Relaxed structures from a DFT study of interstitial As in B4C (Cm)

They can include metastable forms and reference structures, such as a clean host or a free molecule. Learned potentials proposed many of the starting structures, and made any amorphous part.

A periodic cell (AsB252C63, charge +3), relaxed in r2SCAN with forces of up to 0.25 eV/Å left:
316
Lattice="1.4589 0 13.2618 -10.6971 -8.391 -4.4211 10.6971 -8.391 4.4211" pbc="T T T"
B -8.256 -9.306 -3.16
B -8.259 -7.495 -3.158
B -5.358 -9.77 -2.164
B -5.361 -7.021 -2.163
B -8.787 -8.402 -1.729
B -4.488 -11.193 -1.639
B -4.492 -5.599 -1.641
B -6.28 -11.189 -1.538
B -6.29 -5.599 -1.536
C -5.219 -8.397 -1.339
B -2.208 -11.19 -0.856
B -6.558 -8.371 -0.873
B -2.212 -5.611 -0.854
C -7.907 -8.384 -0.378
C -3.544 -11.195 -0.345
C -3.549 -5.598 -0.347
C -2.637 -13.992 -0.032
B -4.357 -8.396 -0.013
C -2.63 -8.393 -0.033
C -2.641 -2.803 -0.033
B 0.92 -15.342 0.44
B 0.925 -1.455 0.431
B -3.495 -12.553 0.517
B 0.87 -12.631 0.512
B -3.481 -9.831 0.512
B 0.867 -9.758 0.522
B -7.774 -9.747 0.487
B -7.867 -7.028 0.507
B -3.494 -6.959 0.514
B 0.864 -7.031 0.524
B -3.505 -4.242 0.513
B 0.869 -4.159 0.515
B -0.533 -15.861 1.32
B -1.979 -14.893 1.323
B -1.985 -13.091 1.337
B 2.384 -12.099 1.335
B -6.299 -10.304 1.328
B 2.377 -10.3 1.339
B -1.979 -9.292 1.336
B -1.986 -7.492 1.335
B -6.355 -6.497 1.329
B 2.372 -6.49 1.347
B 2.38 -4.685 1.345
B -1.996 -3.707 1.336
B -1.982 -1.904 1.323
B -0.528 -0.942 1.309
B -0.57 -12.105 1.426
B -0.57 -10.287 1.43
B -4.911 -9.306 1.418
B -4.936 -7.49 1.419
B -0.575 -6.501 1.428
B -0.576 -4.686 1.426
B 1.021 -15.342 2.174
B 1.02 -1.456 2.16
B -3.419 -12.566 2.266
B 0.943 -12.618 2.264
B 5.33 -12.566 2.258
B -7.69 -9.752 2.271
B -3.41 -9.816 2.262
B 0.947 -9.773 2.268
B 5.319 -9.821 2.269
B -7.782 -7.01 2.268
B -3.424 -6.976 2.26
B 0.941 -7.017 2.271
B 5.307 -6.969 2.285
B -3.437 -4.229 2.264
B 0.928 -4.17 2.275
B 5.328 -4.224 2.268
B -2.546 -13.991 2.782
B 1.822 -11.197 2.785
B -2.543 -8.394 2.782
B 6.191 -8.393 2.791
B 1.814 -5.588 2.791
B -2.571 -2.808 2.771
B 0.026 -11.196 2.901
B -4.339 -8.396 2.89
B 4.394 -8.398 2.905
B 0.018 -5.596 2.897
C 1.074 -14.019 3.074
C -3.281 -11.192 3.084
C 5.456 -11.195 3.089
C -7.668 -8.386 3.095
C 1.077 -8.394 3.089
C -3.3 -5.601 3.087
C 5.449 -5.594 3.103
C 1.04 -2.758 3.099
B -0.268 -13.951 3.552
B -4.617 -11.189 3.571
B 4.11 -11.19 3.561
B -8.996 -8.383 3.627
B -0.265 -8.403 3.563
B 8.489 -8.388 3.551
B -4.645 -5.605 3.556
B 4.105 -5.592 3.571
B -0.317 -2.835 3.56
C -1.604 -13.975 4.096
C -5.956 -11.193 4.075
C 2.774 -11.188 4.072
C -1.601 -8.395 4.077
C 7.154 -8.395 4.071
C -5.978 -5.592 4.069
C 2.764 -5.585 4.079
C -1.663 -2.839 4.119
B 1.949 -13.986 4.404
C 3.681 -13.986 4.379
B -2.427 -11.184 4.413
C -0.692 -11.191 4.394
B 6.322 -11.193 4.409
B -6.786 -8.389 4.41
C -5.06 -8.394 4.377
B 1.943 -8.391 4.411
C 3.677 -8.393 4.392
B -2.446 -5.623 4.408
C -0.703 -5.607 4.387
B 6.327 -5.6 4.415
B 1.959 -2.771 4.407
C 3.702 -2.792 4.373
B -1.556 -12.604 4.946
B 2.825 -12.546 4.928
B -5.917 -9.83 4.927
B -1.553 -9.754 4.939
B 2.816 -9.828 4.936
B 7.197 -9.753 4.931
B -5.922 -6.954 4.927
B -1.561 -7.044 4.938
B 2.817 -6.952 4.937
B 7.2 -7.038 4.936
B -1.57 -4.222 4.931
B 2.825 -4.225 4.932
B 4.331 -13.084 5.75
B -4.412 -9.293 5.746
B -4.418 -7.497 5.747
B 4.351 -3.705 5.748
B 1.384 -13.065 5.84
B -3.002 -12.093 5.85
B -0.042 -12.087 5.763
B 5.749 -12.099 5.839
B -2.995 -10.28 5.844
B -0.044 -10.289 5.759
B 5.747 -10.28 5.84
B -7.361 -9.305 5.833
B 1.373 -9.3 5.844
B 4.324 -9.29 5.758
B -7.367 -7.485 5.832
B 1.375 -7.484 5.843
B 4.327 -7.49 5.759
B -0.043 -6.5 5.754
B 5.756 -6.51 5.849
B -3.025 -4.696 5.848
B -0.039 -4.704 5.753
B 5.762 -4.697 5.845
B 1.393 -3.683 5.847
B 0.052 -15.831 5.922
B 1.421 -14.853 5.876
B -3.005 -6.517 5.85
B 1.564 -1.831 5.873
C 0.367 -0.776 5.927
B -0.636 -1.774 6.381
B -1.482 -12.612 6.689
B 2.9 -12.556 6.679
B -5.843 -9.817 6.672
B -1.48 -9.77 6.686
B 2.887 -9.813 6.684
B 7.266 -9.774 6.679
B -5.847 -6.971 6.671
B -1.479 -7.031 6.686
B 2.887 -6.966 6.684
B 7.275 -7.019 6.688
B -1.509 -4.232 6.673
B 2.91 -4.216 6.682
B 10.879 -8.411 7
B 3.782 -13.979 7.198
B -0.606 -11.191 7.207
B -4.971 -8.395 7.191
B 3.75 -8.387 7.202
B -0.603 -5.613 7.21
B 3.817 -2.803 7.201
B 1.991 -13.971 7.324
B -2.401 -11.192 7.319
B 6.326 -11.19 7.313
B -6.759 -8.394 7.28
B 1.961 -8.392 7.316
B -2.41 -5.619 7.329
B 6.35 -5.596 7.321
B 2.027 -2.792 7.329
C -1.215 -2.813 7.439
C -1.373 -13.992 7.527
C -5.707 -11.181 7.506
C 3.005 -11.189 7.503
C -1.349 -8.397 7.51
C 7.351 -8.402 7.511
C -5.71 -5.605 7.501
C 3.021 -5.586 7.508
B 5.984 -8.399 7.945
B 1.664 -11.182 7.986
B -2.691 -8.408 7.989
B 1.683 -5.617 7.994
C 0.332 -11.19 8.501
C -4.03 -8.397 8.486
C 4.676 -8.392 8.511
C 0.34 -5.602 8.493
As 10.096 -8.479 8.716
C -7.469 -8.4 8.744
B -0.487 -13.985 8.838
C 1.246 -13.986 8.801
B -4.841 -11.193 8.824
C -3.115 -11.195 8.807
B 3.853 -11.198 8.831
C 5.585 -11.187 8.805
B -9.202 -8.399 8.754
B -0.486 -8.396 8.835
C 1.245 -8.396 8.811
B -4.845 -5.598 8.82
C -3.117 -5.604 8.811
B 3.887 -5.588 8.833
C 5.619 -5.591 8.812
C 1.272 -2.795 8.808
B 8.07 -8.411 8.899
B -0.472 -2.799 8.868
B -3.967 -9.758 9.348
B -3.969 -7.037 9.348
B -3.972 -4.168 9.348
B 0.377 -15.419 9.361
B -3.985 -12.626 9.364
B 4.746 -12.629 9.353
B 0.383 -12.548 9.356
B 0.378 -9.83 9.361
B 4.674 -9.753 9.362
B 0.387 -6.965 9.361
B 4.744 -7.026 9.364
B 9.025 -6.867 9.436
B 0.388 -4.249 9.352
B 4.765 -4.155 9.358
B 0.4 -1.375 9.374
B 8.761 -9.989 9.489
B 1.896 -14.895 10.165
B 1.889 -13.097 10.167
B -2.473 -12.095 10.176
B 6.243 -12.084 10.174
B -5.4 -10.287 10.243
B -2.467 -10.294 10.174
B 6.119 -10.287 10.178
B 1.877 -9.297 10.181
B 1.893 -7.495 10.18
B -5.404 -6.504 10.241
B -2.467 -6.501 10.177
B 6.232 -6.456 10.189
B -2.474 -4.704 10.173
B 6.266 -4.679 10.187
B 1.899 -3.7 10.164
B 1.909 -1.899 10.177
B -1.065 -14.893 10.27
B -1.056 -13.08 10.269
B 3.3 -12.114 10.265
B 3.268 -10.303 10.275
B -1.058 -9.302 10.268
B 7.401 -9.232 10.307
B -1.055 -7.488 10.268
B 7.612 -7.44 10.313
B 3.307 -6.496 10.27
B 3.317 -4.68 10.263
B -1.062 -3.715 10.262
B -1.066 -1.89 10.264
B 0.455 -15.409 11.096
B 0.461 -12.566 11.104
B 4.824 -12.621 11.106
B 0.452 -9.816 11.11
B 4.759 -9.774 11.129
B 0.459 -6.973 11.108
B 4.815 -7.011 11.117
B 0.462 -4.228 11.1
B 4.83 -4.164 11.108
B 0.46 -1.386 11.101
B 9.191 -6.984 11.16
B 8.633 -9.854 11.256
B 1.335 -13.99 11.611
B 5.685 -11.195 11.633
B 1.33 -8.395 11.628
B 5.692 -5.585 11.637
B 1.336 -2.809 11.611
B -0.458 -13.989 11.738
B 10.067 -8.457 11.687
B -0.461 -8.394 11.739
B 3.9 -5.586 11.744
B -0.461 -2.805 11.735
B 3.886 -11.207 11.753
B 8.154 -8.311 11.802
C 0.592 -11.195 11.93
C 4.941 -8.389 11.94
C 0.59 -5.594 11.93
B 8.032 -11.212 12.265
B 3.64 -13.967 12.378
B 3.601 -8.386 12.425
B 3.644 -2.829 12.377
B 7.986 -5.557 12.459
C 2.3 -13.972 12.88
C 6.718 -11.202 12.891
C 2.267 -8.393 12.927
C 11.027 -8.413 12.934
C 6.64 -5.598 12.926
C 2.302 -2.827 12.876
C 3.18 -11.2 13.237
C 3.184 -5.59 13.239
B 1.453 -11.193 13.256
B 5.8 -8.394 13.273
C 7.525 -8.361 13.274
B 1.455 -5.595 13.255
B 6.708 -9.835 13.779
B 6.675 -6.944 13.806
B 8.207 -9.286 14.606
B 8.201 -7.479 14.617
B 5.272 -13.079 14.673
B 5.256 -9.317 14.692
B 5.244 -7.487 14.707
B 5.27 -3.706 14.684
C 11.286 -8.398 16.317

A periodic cell (AsB252C63, charge -2, net moment 1 μB), relaxed in r2SCAN:
316
Lattice="1.4589 0 13.2618 -10.6971 -8.391 -4.4211 10.6971 -8.391 4.4211" pbc="T T T"
B -8.321 -9.315 -3.092
B -8.327 -7.506 -3.089
B -5.371 -9.777 -2.152
B -5.392 -7.024 -2.162
B -4.494 -11.196 -1.612
B -8.875 -8.404 -1.641
B -4.519 -5.599 -1.645
B -6.292 -11.196 -1.502
B -6.311 -5.594 -1.532
C -5.246 -8.399 -1.344
B -2.22 -5.579 -0.857
B -2.218 -11.192 -0.83
B -6.584 -8.398 -0.845
C -3.562 -5.575 -0.37
C -3.553 -11.196 -0.321
C -7.924 -8.39 -0.35
C -2.626 -8.406 -0.054
C -2.648 -13.987 -0.005
B -0.006 -11.188 0.005
B -4.359 -8.393 -0.038
C -2.679 -2.815 -0.005
B -0.016 -0.022 0.004
B 0.856 -15.357 0.523
B 0.869 -12.625 0.522
B -7.886 -9.753 0.525
B -3.504 -9.832 0.528
B 0.865 -9.75 0.526
B -7.865 -7.012 0.507
B -3.462 -6.953 0.459
B 0.888 -7.032 0.524
B -3.532 -4.243 0.546
B 0.883 -4.148 0.516
B 0.858 -1.481 0.508
B -3.508 -12.547 0.554
B 2.378 -12.084 1.336
B -6.38 -10.284 1.347
B 2.375 -10.282 1.343
B -1.994 -9.302 1.343
B -1.958 -7.499 1.298
B -4.909 -7.449 1.336
B -6.355 -6.463 1.322
B 2.384 -4.697 1.348
B -0.581 -15.886 1.438
B -2 -14.888 1.357
B -2.004 -13.082 1.368
B -0.573 -12.1 1.437
B -0.575 -10.286 1.438
B -4.95 -9.283 1.407
B -0.551 -6.515 1.42
B 2.387 -6.496 1.352
B -0.573 -4.698 1.429
B -2.023 -3.727 1.366
B -2.007 -1.919 1.353
B -0.579 -0.929 1.434
B -7.807 -7 2.241
B -3.345 -6.924 2.177
B 0.942 -15.372 2.268
B 0.95 -12.614 2.265
B 5.306 -12.568 2.264
B -3.448 -12.545 2.314
B -3.441 -9.804 2.289
B 0.94 -9.767 2.275
B 5.305 -9.817 2.287
B -7.815 -9.733 2.27
B 0.947 -7.022 2.274
B 5.325 -6.973 2.289
B -3.483 -4.257 2.315
B 0.94 -4.18 2.269
B 5.332 -4.232 2.304
B 0.942 -1.438 2.264
B -2.559 -13.986 2.806
B 1.823 -11.185 2.783
B -2.547 -8.372 2.755
B 6.191 -8.398 2.806
B -4.329 -8.278 2.778
B 1.815 -5.598 2.793
B -2.575 -2.818 2.799
B 0.038 -11.199 2.9
B 4.396 -8.389 2.913
B 0.018 -5.604 2.898
C -7.657 -8.335 3.013
C 1.081 -13.987 3.082
C -3.342 -11.186 3.148
C 5.441 -11.199 3.103
C 1.063 -8.396 3.108
C -3.406 -5.635 3.101
C 5.453 -5.605 3.127
C 1.068 -2.807 3.1
B -0.255 -14.019 3.569
B 4.103 -11.192 3.585
B -0.284 -8.387 3.579
B 8.476 -8.398 3.585
B 4.105 -5.589 3.59
B -0.274 -2.802 3.577
B -4.773 -6.071 3.665
B -4.65 -10.859 3.761
B -8.794 -8.535 4.017
C -5.039 -7.615 4.04
C -1.588 -14.014 4.083
C -6.061 -11.194 4.097
C 2.762 -11.172 4.077
C -1.624 -8.408 4.089
C 7.14 -8.396 4.097
C 2.763 -5.593 4.084
C -6.057 -5.409 4.097
C -1.613 -2.8 4.083
B -6.576 -8.305 4.169
B 1.948 -13.977 4.406
C 3.676 -13.964 4.376
B -2.374 -11.237 4.411
C -0.658 -11.217 4.396
B 6.301 -11.193 4.439
B 1.941 -8.386 4.425
C 3.675 -8.382 4.402
B -2.48 -5.602 4.387
C -0.72 -5.603 4.383
B 6.321 -5.595 4.447
B 1.938 -2.8 4.421
C 3.675 -2.802 4.403
B -1.513 -12.666 4.948
B 2.817 -12.539 4.93
B -1.502 -9.791 4.948
B 2.824 -9.817 4.946
B -1.578 -7.027 4.94
B -6.11 -6.734 4.904
B -1.572 -4.17 4.93
B 2.812 -4.232 4.95
B -6.326 -9.92 5.032
B 7.185 -9.76 4.959
B 7.188 -7.034 4.963
B 2.813 -6.947 4.95
B -7.83 -8.937 5.309
As -4.338 -9.395 5.469
B -4.429 -7.371 5.65
B -0.024 -15.891 5.772
B 1.385 -14.887 5.839
B 1.388 -13.079 5.838
B 4.321 -13.064 5.753
B -0.012 -12.11 5.761
B -0.003 -10.308 5.771
B 4.328 -9.279 5.77
B 4.322 -7.48 5.773
B -7.407 -7.35 5.807
B -0.063 -6.498 5.759
B -3.013 -4.673 5.84
B -0.061 -4.699 5.755
B 4.32 -3.697 5.777
B -0.036 -0.906 5.771
B -2.943 -12.17 5.867
B 5.732 -12.091 5.869
B -2.805 -10.445 5.945
B 5.742 -10.276 5.865
B 1.39 -9.297 5.857
B 1.367 -7.48 5.855
B -3.007 -6.469 5.86
B 5.748 -6.499 5.872
B 5.745 -4.682 5.878
B 1.363 -3.706 5.85
B 1.371 -1.888 5.852
B -7.364 -9.981 6.395
B -1.431 -12.656 6.708
B 2.886 -12.549 6.679
B -1.41 -9.798 6.721
B 2.896 -9.801 6.694
B 7.261 -9.775 6.705
B -5.894 -6.972 6.672
B -1.498 -7.021 6.689
B 2.882 -6.959 6.702
B 7.262 -7.017 6.711
B -1.496 -4.175 6.681
B 2.872 -4.213 6.699
B -5.785 -9.929 6.843
B 3.763 -13.943 7.206
B -0.549 -11.223 7.223
B -5.057 -8.368 7.248
B 3.764 -8.379 7.216
B -0.622 -5.601 7.203
B 3.747 -2.8 7.212
B 1.968 -13.983 7.307
B 6.328 -11.193 7.339
B -6.874 -8.423 7.293
B 1.969 -8.387 7.325
B 10.719 -8.405 7.325
B -2.414 -5.588 7.317
B 6.34 -5.586 7.343
B 1.947 -2.784 7.328
B -2.326 -11.26 7.383
C -1.336 -14.013 7.533
C 3.03 -11.168 7.512
C -1.362 -8.409 7.52
C 7.399 -8.398 7.532
C -5.751 -5.589 7.509
C 3.01 -5.588 7.536
C -1.377 -2.809 7.512
C -5.654 -11.267 7.617
B 1.702 -11.205 8.009
B -2.711 -8.388 7.988
B 6.056 -8.383 8.003
B 1.664 -5.581 8.002
C 0.368 -11.2 8.521
C -4.053 -8.397 8.485
C 4.715 -8.37 8.503
C 0.32 -5.606 8.495
C 1.241 -13.976 8.816
C 5.619 -11.147 8.832
C -7.533 -8.398 8.81
B -0.489 -8.399 8.843
C 1.245 -8.393 8.816
C 10.004 -8.404 8.823
B -4.881 -5.593 8.827
C -3.146 -5.594 8.804
C 5.622 -5.589 8.829
C 1.188 -2.826 8.833
B -0.477 -14.004 8.857
B -4.841 -11.248 8.893
C -3.097 -11.223 8.851
B 3.878 -11.13 8.852
B 8.271 -8.399 8.853
B 3.884 -5.588 8.861
B -0.541 -2.82 8.854
B 0.381 -15.452 9.373
B -3.964 -12.655 9.404
B 0.382 -12.555 9.379
B 4.749 -12.529 9.35
B -3.977 -9.779 9.364
B 0.394 -9.832 9.366
B 9.142 -9.834 9.376
B 4.764 -9.718 9.377
B -3.998 -7.029 9.352
B 0.381 -6.961 9.362
B 4.766 -7.021 9.374
B 9.155 -6.975 9.378
B 0.349 -4.256 9.371
B -4.009 -4.16 9.357
B 4.763 -4.155 9.367
B 0.268 -1.364 9.385
B 1.88 -14.817 10.179
B 1.882 -13.046 10.199
B -2.469 -12.107 10.216
B 6.262 -12.065 10.186
B -2.47 -10.303 10.198
B 6.273 -10.267 10.2
B 1.896 -9.278 10.187
B 1.892 -7.485 10.187
B -2.495 -6.504 10.177
B 6.278 -6.502 10.195
B -2.511 -4.71 10.171
B 6.278 -4.703 10.189
B 1.826 -3.761 10.224
B 1.754 -1.99 10.227
B -1.054 -14.901 10.289
B -1.056 -13.086 10.289
B 3.308 -12.047 10.284
B -5.426 -10.3 10.278
B 3.318 -10.241 10.287
B -1.051 -9.312 10.272
B 7.705 -9.295 10.291
B -1.063 -7.491 10.27
B 7.71 -7.489 10.288
B -5.448 -6.509 10.258
B 3.324 -6.506 10.289
B 3.311 -4.69 10.307
B -1.11 -3.74 10.277
B -1.122 -1.929 10.29
B 0.463 -15.407 11.119
B 0.445 -12.558 11.127
B 4.821 -12.587 11.107
B 0.466 -9.817 11.11
B 9.228 -9.813 11.124
B 4.834 -9.744 11.127
B 0.451 -6.979 11.112
B 4.839 -7.016 11.125
B 9.238 -6.993 11.127
B 0.386 -4.261 11.13
B 4.857 -4.17 11.142
B 0.385 -1.414 11.14
B 1.324 -13.974 11.64
B 5.701 -11.175 11.637
B 1.333 -8.391 11.629
B 5.718 -5.601 11.643
B 3.907 -11.168 11.75
B -0.456 -8.41 11.731
B 10.155 -8.4 11.655
B 1.225 -2.862 11.71
B -0.465 -13.988 11.761
B 8.32 -8.399 11.761
B 3.922 -5.596 11.759
B -0.527 -2.836 11.77
C 0.58 -11.181 11.948
C 4.971 -8.38 11.96
C 0.585 -5.629 11.956
B 3.548 -2.63 12.076
B 3.603 -13.994 12.397
B 7.979 -11.189 12.407
B 3.624 -8.387 12.418
B 8.014 -5.62 12.424
C 2.274 -13.988 12.928
C 6.647 -11.183 12.93
C 2.282 -8.395 12.919
C 11.079 -8.423 12.949
C 6.677 -5.607 12.934
C 2.28 -2.837 12.906
C 3.186 -11.181 13.238
C 3.203 -5.593 13.245
B 5.839 -8.388 13.275
C 7.574 -8.399 13.252
B 1.473 -5.6 13.265
B 6.695 -9.829 13.798
B 6.718 -6.963 13.8
B 8.193 -9.305 14.622
B 8.22 -7.501 14.624
B 5.251 -13.08 14.683
B 5.257 -9.295 14.702
B 5.268 -7.48 14.707
B 5.276 -3.729 14.727
C 11.272 -8.403 16.36

A periodic cell (AsB252C63, net moment 1 μB), relaxed in r2SCAN with forces of up to 0.12 eV/Å left:
316
Lattice="1.4589 0 13.2618 -10.6971 -8.391 -4.4211 10.6971 -8.391 4.4211" pbc="T T T"
B -8.268 -9.294 -3.152
B -8.264 -7.485 -3.15
B -5.368 -9.762 -2.164
B -5.366 -7.015 -2.165
B -8.811 -8.392 -1.725
B -4.494 -11.183 -1.643
B -4.495 -5.594 -1.645
B -6.287 -11.189 -1.542
B -6.293 -5.594 -1.537
C -5.238 -8.39 -1.335
B -2.206 -11.191 -0.861
B -6.579 -8.379 -0.855
B -2.211 -5.595 -0.857
C -3.544 -11.189 -0.354
C -7.927 -8.394 -0.368
C -3.549 -5.596 -0.352
C -2.638 -13.976 -0.032
B -4.362 -8.393 -0.016
C -2.631 -8.387 -0.036
B -0.004 -5.592 -0.003
C -2.644 -2.804 -0.034
B 0.925 -15.334 0.436
B 0.92 -1.446 0.439
B 0.877 -12.623 0.517
B -3.497 -12.547 0.513
B -7.81 -9.761 0.503
B -3.479 -9.826 0.507
B 0.875 -9.752 0.525
B -7.875 -7.033 0.521
B -3.498 -6.956 0.513
B 0.867 -7.027 0.524
B -3.506 -4.239 0.513
B 0.871 -4.156 0.519
B -0.527 -15.849 1.301
B -1.976 -14.883 1.317
B -1.987 -13.081 1.333
B 2.386 -12.095 1.339
B -6.302 -10.318 1.315
B 2.384 -10.294 1.343
B -1.98 -9.287 1.335
B -1.99 -7.488 1.336
B -6.366 -6.508 1.338
B 2.373 -6.49 1.347
B 2.38 -4.686 1.343
B -1.998 -3.701 1.337
B -1.986 -1.9 1.323
B -0.532 -0.926 1.308
B -0.567 -12.096 1.425
B -0.564 -10.28 1.431
B -4.914 -9.309 1.409
B -4.94 -7.49 1.417
B -0.574 -6.498 1.43
B -0.575 -4.682 1.428
B 1.009 -15.338 2.169
B 1.004 -1.436 2.171
B -3.423 -12.562 2.262
B 0.941 -12.62 2.27
B 5.331 -12.562 2.252
B -7.645 -9.777 2.275
B -3.413 -9.814 2.258
B 0.95 -9.769 2.272
B 5.322 -9.814 2.267
B -7.789 -7.048 2.285
B -3.43 -6.973 2.262
B 0.941 -7.013 2.271
B 5.305 -6.965 2.287
B -3.439 -4.224 2.261
B 0.934 -4.16 2.275
B 5.329 -4.215 2.26
B -2.544 -13.982 2.773
B 1.824 -11.196 2.787
B -2.551 -8.391 2.781
B 6.191 -8.389 2.793
B 1.815 -5.587 2.788
B -2.568 -2.805 2.782
B 0.027 -11.194 2.901
B -4.352 -8.397 2.887
B 4.393 -8.394 2.908
B 0.021 -5.592 2.898
C 1.05 -14.015 3.082
C -3.28 -11.186 3.081
C 5.454 -11.192 3.085
C -7.749 -8.431 3.105
C 1.077 -8.391 3.095
C -3.304 -5.599 3.089
C 5.449 -5.582 3.098
C 1.044 -2.759 3.092
B -9.264 -8.582 3.288
B -0.287 -14.004 3.599
B -4.61 -11.19 3.582
B 4.111 -11.194 3.564
B -0.267 -8.397 3.567
B 8.49 -8.385 3.552
B -4.646 -5.599 3.568
B 4.107 -5.591 3.572
B -0.305 -2.786 3.589
C -1.635 -13.949 4.099
C -5.944 -11.199 4.086
C 2.774 -11.192 4.075
C -1.605 -8.393 4.074
C 7.153 -8.393 4.072
C -5.981 -5.594 4.074
C 2.766 -5.597 4.074
C -1.654 -2.85 4.092
B 1.937 -13.996 4.413
C 3.677 -13.991 4.38
B -2.429 -11.178 4.415
C -0.693 -11.185 4.394
B 6.319 -11.195 4.407
B -6.868 -8.391 4.397
C -5.091 -8.393 4.369
B 1.945 -8.394 4.416
C 3.677 -8.397 4.396
B -2.44 -5.612 4.412
C -0.698 -5.609 4.388
B 6.33 -5.593 4.409
B 1.954 -2.779 4.406
C 3.7 -2.807 4.366
B -1.559 -12.596 4.946
B 2.82 -12.557 4.934
B -5.936 -9.818 4.923
B 2.818 -9.833 4.94
B 7.194 -9.755 4.933
B -1.555 -9.749 4.939
B -5.941 -6.966 4.92
B -1.559 -7.039 4.939
B 2.82 -6.958 4.94
B 7.203 -7.031 4.931
B -1.563 -4.203 4.926
B 2.831 -4.233 4.926
B -4.422 -9.286 5.741
B -4.426 -7.494 5.741
B -0.038 -4.711 5.749
B 4.359 -3.72 5.736
B 1.381 -13.075 5.848
B 4.328 -13.095 5.752
B -0.044 -12.086 5.765
B 5.747 -12.105 5.836
B -3.001 -10.273 5.843
B -0.047 -10.287 5.76
B 5.748 -10.289 5.838
B -7.375 -9.3 5.84
B 1.375 -9.302 5.847
B 4.327 -9.297 5.76
B -7.386 -7.478 5.835
B 1.377 -7.488 5.847
B 4.332 -7.495 5.759
B -3.003 -6.51 5.848
B -0.045 -6.503 5.755
B 5.76 -6.502 5.839
B 5.765 -4.696 5.835
B 0.166 -15.994 5.932
B 1.411 -14.861 5.889
B -3.002 -12.089 5.853
B -3.011 -4.689 5.851
B 1.4 -3.71 5.853
B 1.541 -1.913 5.912
B -0.446 -1.776 6.424
C 0.663 -0.701 6.488
B -1.481 -12.611 6.693
B 2.897 -12.571 6.686
B -5.848 -9.81 6.668
B -1.482 -9.763 6.687
B 2.889 -9.82 6.688
B 7.263 -9.771 6.68
B -5.853 -6.97 6.665
B -1.483 -7.02 6.688
B 2.894 -6.976 6.687
B 7.274 -7.015 6.673
B -1.49 -4.199 6.674
B 2.933 -4.236 6.685
B 10.837 -8.382 7.008
B 3.776 -13.997 7.203
B -0.609 -11.185 7.207
B -4.976 -8.389 7.185
B 3.757 -8.396 7.206
B -0.602 -5.599 7.206
B 3.85 -2.828 7.193
B 1.987 -13.989 7.333
B -2.402 -11.187 7.316
B 6.33 -11.191 7.31
B -6.761 -8.39 7.28
B 1.966 -8.396 7.318
B -2.403 -5.597 7.324
B 6.352 -5.597 7.314
B 2.081 -2.832 7.342
C -1.166 -2.796 7.447
C -1.358 -13.987 7.518
C -5.71 -11.179 7.502
C 3.01 -11.195 7.509
C -1.347 -8.39 7.513
C 7.32 -8.389 7.484
C -5.707 -5.603 7.499
C 3.032 -5.605 7.511
B 1.669 -11.198 7.988
B -2.692 -8.394 7.981
B 5.985 -8.401 7.972
B 1.69 -5.598 7.988
C 0.334 -11.181 8.499
C -4.03 -8.389 8.481
C 4.671 -8.394 8.522
C 0.349 -5.593 8.492
C -7.467 -8.391 8.745
As 10.098 -8.41 8.728
B -0.492 -13.972 8.848
C 1.244 -13.984 8.82
B -4.845 -11.188 8.822
C -3.117 -11.187 8.806
B 3.863 -11.198 8.838
C 5.592 -11.19 8.805
B -9.199 -8.389 8.752
B -0.482 -8.389 8.836
C 1.25 -8.39 8.812
B -4.841 -5.589 8.819
C -3.112 -5.591 8.807
B 3.891 -5.595 8.84
C 5.623 -5.599 8.817
C 1.296 -2.786 8.822
B 8.061 -8.358 8.876
B -0.451 -2.786 8.868
B -3.973 -9.75 9.347
B -3.97 -7.027 9.346
B -3.961 -4.149 9.337
B 0.363 -15.4 9.406
B -3.981 -12.624 9.356
B 4.751 -12.63 9.358
B 0.384 -12.542 9.361
B 0.386 -9.824 9.361
B 4.702 -9.759 9.367
B 0.393 -6.954 9.359
B 4.747 -7.029 9.374
B 8.91 -6.867 9.396
B 0.4 -4.234 9.357
B 4.771 -4.163 9.363
B 0.391 -1.331 9.393
B 9.064 -9.96 9.496
B 1.887 -14.878 10.182
B 1.887 -13.082 10.178
B -2.474 -12.079 10.175
B 6.254 -12.087 10.176
B -5.409 -10.28 10.242
B -2.473 -10.282 10.175
B 6.178 -10.295 10.164
B 1.889 -9.292 10.184
B 7.524 -9.306 10.235
B 1.897 -7.489 10.182
B -5.406 -6.497 10.24
B -2.469 -6.494 10.176
B 6.236 -6.479 10.208
B -2.469 -4.697 10.169
B 6.272 -4.693 10.19
B 1.903 -3.694 10.179
B 1.906 -1.894 10.187
B -1.072 -14.859 10.292
B -1.057 -13.056 10.276
B 3.307 -12.107 10.274
B 3.291 -10.296 10.28
B -1.053 -9.294 10.268
B -1.051 -7.479 10.267
B 7.606 -7.479 10.319
B 3.31 -6.494 10.277
B 3.32 -4.679 10.27
B -1.053 -3.71 10.263
B -1.063 -1.895 10.272
B 0.447 -15.379 11.121
B 4.834 -12.614 11.109
B 0.459 -12.547 11.111
B 0.459 -9.806 11.111
B 4.8 -9.773 11.122
B 0.463 -6.966 11.108
B 4.814 -7.011 11.125
B 9.226 -6.998 11.122
B 0.463 -4.222 11.106
B 4.836 -4.167 11.111
B 0.46 -1.38 11.11
B 8.744 -9.819 11.295
B 1.332 -13.967 11.623
B 5.712 -11.191 11.635
B 1.335 -8.387 11.628
B 5.698 -5.589 11.643
B 1.336 -2.804 11.62
B -0.461 -13.963 11.749
B -0.457 -8.385 11.737
B 3.905 -5.585 11.749
B -0.46 -2.803 11.739
B 3.91 -11.198 11.754
B 9.995 -8.458 11.805
B 8.184 -8.312 11.805
C 0.598 -11.175 11.938
C 4.948 -8.391 11.943
C 0.593 -5.593 11.934
B 8.05 -11.04 12.224
B 3.642 -13.963 12.367
B 3.609 -8.39 12.421
B 8 -5.606 12.427
B 3.639 -2.813 12.374
C 2.307 -13.956 12.882
C 6.745 -11.195 12.889
C 2.273 -8.389 12.926
C 6.656 -5.598 12.926
C 2.303 -2.823 12.884
C 10.954 -8.339 13.063
C 3.191 -11.191 13.24
C 3.185 -5.59 13.239
B 1.462 -11.184 13.259
B 5.81 -8.389 13.274
C 7.521 -8.35 13.273
B 6.714 -9.829 13.775
B 6.679 -6.945 13.808
B 8.211 -9.279 14.608
B 8.201 -7.471 14.624
B 5.28 -13.072 14.669
B 5.262 -9.309 14.693
B 5.246 -7.483 14.709
B 5.271 -3.703 14.679
C 11.285 -8.385 16.324
